Relaxed surfaces of GaZn4Al5Se12 (P1)

Miller indices refer to the conventional cell with roughly a = 8.7 Å, b = 8.7 Å, c = 8.7 Å, alpha = 107.5°, beta = 107.5°, gamma = 107.5°. A slab's termination, or an adsorbate's site, needn't be the most stable one. Unless it was free, the lattice is the bulk crystal's, which may come from another functional.

A (1-10) slab (10 Al, 2 Ga, 24 Se and 8 Zn atoms), relaxed in r2SCAN+rVV10 with the first 15 atoms held:
44
Lattice="8.6577 0 0 -3.3878 8.9049 0 0 0 27.5086" pbc="T T F"
Zn 5.254 6.311 11.327
Zn 0.838 1.01 11.746
Se 0.085 3.373 11.766
Se 0.935 7.11 12.346
Al 2.67 8.799 12.836
Se 5.029 2.01 12.933
Ga 2.178 4.552 13.175
Zn 6.896 3.486 13.37
Se 6.016 5.75 13.543
Se 1.753 0.673 14.012
Al -0.909 7.296 13.966
Se 3.5 7.979 14.984
Al -0.06 0.688 15.575
Se -0.766 2.963 15.59
Se 0.166 6.589 15.988
Se 4.137 5.327 6.701
Se 0.866 3.635 7.821
Al 2.324 5.407 8.215
Se 1.76 7.654 8.438
Al 5.158 4.573 8.563
Se 6.149 2.441 8.862
Al -0.645 3.812 9.536
Se -1.672 6.05 9.585
Se 2.49 0.921 9.978
Al 0.115 7.716 10.012
Se 3.531 4.712 10.473
Zn 4.397 2.296 10.604
Se 4.252 8.516 11.112
Se 4.26 1.623 16.547
Al 1.729 8.316 16.593
Se 5.225 5.186 16.96
Al 6.113 2.976 17.242
Zn -1.706 6.753 17.608
Se 0.787 0.092 17.725
Se 1.744 3.883 18.194
Zn 3.297 5.634 18.234
Zn 2.655 1.606 18.386
Se 2.676 7.862 18.763
Al -0.264 4.21 19.255
Se 6.909 2.474 19.443
Zn 0.561 8.013 19.867
Se -1.051 6.255 19.996
Ga 0.388 0.194 20.534
Se 2.995 1.08 20.682

A (1-10) slab (20 Al, 4 Ga, 48 Se and 16 Zn atoms), relaxed in r2SCAN+rVV10 with the first 34 atoms held:
88
Lattice="9.5275 0 0 -3.3706 16.1838 0 0 0 27.9784" pbc="T T F"
Zn 7.108 0.937 11.327
Zn 0.659 9.029 11.327
Zn 3.724 6.949 11.746
Zn -2.725 15.041 11.746
Se 6.201 6.813 11.766
Se -0.248 14.904 11.766
Se -0.136 4.69 12.346
Se 2.942 12.782 12.346
Al 0.825 2.468 12.836
Al 3.903 10.559 12.836
Se 3.169 2.677 12.933
Se 6.248 10.769 12.933
Ga 6.558 4.438 13.175
Ga 0.109 12.53 13.175
Zn 3.885 0.407 13.37
Zn 6.963 8.499 13.37
Se 6.314 0.424 13.543
Se -0.135 8.516 13.543
Se 3.084 6.214 14.012
Al 0.693 6.347 13.966
Se 6.162 14.306 14.012
Al 3.772 14.439 13.966
Se -0.236 1.983 14.984
Se 2.843 10.075 14.984
Se 6.12 7.754 15.59
Al 3.743 7.904 15.575
Se -0.329 15.846 15.59
Al -2.706 15.996 15.575
Se -0.35 5.594 15.988
Se 2.729 13.686 15.988
Se 3.049 3.542 16.529
Se 6.128 11.634 16.529
Al 0.676 3.521 16.634
Al 3.754 11.613 16.634
Se 6.654 2.348 6.718
Se 6.189 6.014 7.907
Se -0.375 13.983 7.967
Al 7.39 4.078 8.17
Se 0.122 3.718 8.531
Se 2.934 11.754 8.54
Al 5.565 1.713 8.578
Se 3.202 1.519 8.819
Se 6.156 9.616 8.822
Al 0.766 12.311 9.044
Se -0.102 7.583 9.547
Al 6.987 7.557 9.464
Al 0.399 15.505 9.543
Se 2.861 15.58 9.589
Al 0.688 5.395 9.992
Se 3.052 5.44 10.007
Al 3.799 13.311 10.016
Se 6.11 13.49 10.018
Se 6.237 3.107 10.52
Zn 6.704 11.11 10.499
Zn 3.685 3.201 10.599
Se -0.297 11.258 10.871
Se -0.003 1.079 11.13
Se 3.066 9.181 11.162
Se -0.348 9.447 16.938
Al 3.793 1.365 17.028
Se 6.142 1.446 17.053
Al 6.789 9.416 17.152
Zn 3.572 15.401 17.525
Zn 0.468 7.244 17.601
Se 2.91 7.328 17.776
Se 5.986 15.434 17.779
Se 6.195 5.011 18.056
Zn 3.782 5.103 18.274
Zn 0.616 11.106 18.254
Zn 6.61 13.135 18.376
Se -0.421 13.209 18.386
Se -0.12 2.711 18.759
Se 2.938 10.91 18.818
Zn 6.951 2.827 18.93
Al 7.154 6.737 19.216
Al 0.756 14.956 19.249
Se 2.901 0.805 19.349
Se 6.215 8.86 19.453
Zn 0.757 4.583 19.83
Zn 3.858 12.791 19.941
Se -0.175 6.767 20.015
Se 2.901 14.962 20.029
Ga 3.569 8.453 20.158
Al 4.217 2.56 20.41
Se 3.042 4.588 20.614
Se 6.046 12.904 20.712
Ga 5.951 15.614 20.675
Se 6.297 2.364 21.22

A (100) slab (10 Al, 2 Ga, 24 Se and 8 Zn atoms), relaxed in r2SCAN+rVV10 with the first 20 atoms held:
44
Lattice="8.6238 0 0 -2.6046 8.2566 0 0 0 29.6957" pbc="T T F"
Se 6.028 6.382 11.725
Al -0.048 2.64 11.76
Se 2.443 7.911 12.29
Se 1.799 1.574 12.862
Ga 4.497 4.534 13.116
Se 6.861 3.086 13.378
Zn -1.618 7.624 13.64
Zn 6.059 0.896 14.125
Se 0.186 6.252 14.545
Se 5.11 7.717 15.151
Zn -0.788 4.183 15.378
Se 4.221 1.36 15.737
Se 0.981 2.799 16.239
Al 0.885 7.442 16.444
Al -0.079 0.802 16.9
Se 5.891 4.529 16.856
Se 2.635 6.133 17.398
Al 5.161 2.397 17.664
Se -0.917 7.795 18.079
Zn 1.615 4.046 18.223
Se 5.161 1.739 6.913
Se 7.035 4.937 8.037
Zn 1.968 8.148 8.17
Se 3.579 6.412 8.576
Al 6.138 2.87 8.662
Se -0.173 8.179 9.279
Se 7.831 1.545 9.789
Al 2.714 4.727 9.868
Al -0.97 6.006 9.985
Se 4.324 3.12 10.486
Zn 4.251 7.738 10.665
Al 3.38 0.943 11.218
Se 0.831 4.859 11.254
Se 6.953 1.179 18.712
Al -1.752 5.624 18.755
Se 3.437 2.693 19.247
Al 3.31 7.333 19.393
Se -0.171 4.271 19.886
Se 5.261 6.261 20.428
Zn 4.029 4.299 20.945
Se 1.814 7.76 21.13
Ga 1.918 1.456 21.323
Zn 1.322 5.471 21.376
Se 2.527 3.858 22.664

A (10-1) slab (10 Al, 2 Ga, 24 Se and 8 Zn atoms), relaxed in r2SCAN+rVV10 with the first 15 atoms held:
44
Lattice="8.6238 0 0 3.4456 8.8827 0 0 0 27.1486" pbc="T T F"
Al 5.1 0.482 11.256
Se 7.715 7.173 11.486
Se 3.518 2.233 11.893
Se 2.791 5.891 12.419
Al 3.49 8.132 12.396
Se 6.866 0.828 12.949
Ga 7.102 3.775 13.138
Al 2.557 1.629 14.045
Se 5.239 8.262 14.011
Se 9.466 3.242 14.51
Zn 10.44 5.52 14.619
Se 8.495 6.961 15.096
Al 6.013 0.269 15.188
Se 4.404 2.012 15.53
Zn 4.22 7.875 16.222
Se 7.689 3.701 6.708
Se 6.779 7.469 7.34
Al 8.342 5.702 7.502
Se 2.442 2.363 8.01
Zn 4.179 0.674 8.085
Se 10.459 6.337 8.413
Al 3.25 4.473 8.673
Zn 6.931 3.265 8.948
Se 6.207 0.928 9.181
Zn 6.052 7.088 9.719
Se 5.195 4.787 9.841
Se 4.202 8.648 10.129
Al 1.7 1.928 10.334
Se 8.654 3.557 10.743
Zn 9.623 5.85 10.856
Se 3.543 5.561 16.222
Se 7.706 0.602 16.765
Zn 8.697 2.853 16.866
Se 6.842 4.421 17.05
Al 7.755 6.639 17.411
Zn 3.497 1.445 17.893
Se 5.984 8.123 17.915
Al 2.525 5.213 18.4
Se 1.703 2.959 18.562
Al 5.507 3.869 18.948
Se 9.403 6.698 19.093
Ga 7.518 0.085 19.541
Se 5.28 1.661 19.537
Se 4.271 5.491 19.979

A (2-21) slab (20 Al, 4 Ga, 48 Se and 16 Zn atoms), relaxed in r2SCAN+rVV10 with the first 25 atoms held:
88
Lattice="10.3474 0 0 -3.7763 16.4343 0 0 0 26.5705" pbc="T T F"
Se 2.382 11.319 12.28
Se -0.53 13.954 12.272
Se 3.031 15.161 12.336
Se 0.183 0.205 12.435
Se 7.636 2.588 12.446
Se 1.647 7.403 12.444
Se 3.778 1.32 12.519
Se 4.466 5.009 12.511
Se 8.273 6.188 12.547
Se 5.281 8.856 12.48
Se -1.418 10.164 12.453
Se 6.08 12.648 12.476
Al 8.271 0.374 13.228
Al 6.06 6.645 13.23
Zn -0.574 7.99 13.204
Al 2.944 9.221 13.193
Zn 0.233 11.847 13.224
Zn -2.728 14.453 13.21
Al 0.852 15.613 13.192
Al 5.377 2.924 13.257
Zn 3.769 13.022 13.313
Ga 6.85 10.65 14.24
Se 9.184 4.262 15.443
Se 1.749 1.627 15.452
Se 2.398 5.469 15.508
Se 9.634 2.032 9.137
Se 3.067 3.385 9.141
Se 6.748 4.563 9.083
Se 0.046 5.979 9.127
Se 3.829 7.242 9.075
Se 0.737 9.735 9.06
Se -2.204 12.117 9.058
Se -1.465 16.116 9.061
Se 6.089 0.665 9.156
Se 7.433 8.432 9.187
Se 4.45 11.035 9.194
Se 5.183 14.717 9.216
Ga 0.825 3.83 9.475
Ga 1.875 12.024 9.589
Zn -0.948 13.968 9.821
Al 7.308 2.429 9.948
Zn 3.972 1.255 9.981
Zn 4.574 5.121 9.987
Zn 1.628 7.68 10.007
Al 5.22 8.913 9.961
Al -1.386 10.066 10.019
Al 5.971 12.687 10.021
Al -3.664 16.311 10.006
Zn 8.15 6.228 10.107
Se 8.306 0.455 15.648
Se 3.169 9.372 15.614
Se 0.883 15.578 15.62
Se 5.448 2.909 15.68
Se 6.11 6.933 15.661
Se -0.7 8.101 15.735
Se 0.082 11.811 15.691
Se -2.722 14.142 15.659
Se 3.937 12.875 15.751
Zn 6.968 4.705 16.309
Al 0.206 5.984 16.293
Al 3.828 7.177 16.35
Al 1.734 13.404 16.339
Zn -0.424 2.129 16.438
Zn 3.162 3.3 16.446
Zn 5.386 14.743 16.411
Al -1.452 15.985 16.391
Al 0.913 9.688 16.537
Ga 6.232 0.872 17.381
Se 6.896 4.377 18.838
Se 0.25 5.976 18.812
Se 3.735 7.311 18.759
Se 0.975 9.655 18.844
Al -0.634 13.747 18.832
Se 1.742 13.667 18.754
Se -1.15 16.013 18.765
Se 9.756 1.986 18.935
Al 0.915 3.687 18.869
Zn 4.649 5.16 18.911
Zn 2.53 11.351 18.937
Se 5.311 14.819 18.894
Se 3.203 3.234 18.968
Al 8.2 6.281 19.044
Zn 5.589 8.753 19.172
Al 6.233 12.74 19.198
Se -1.944 11.988 19.489
Se 7.834 8.418 19.651
Se 4.768 10.986 19.697
Al -3.378 16.331 20.356
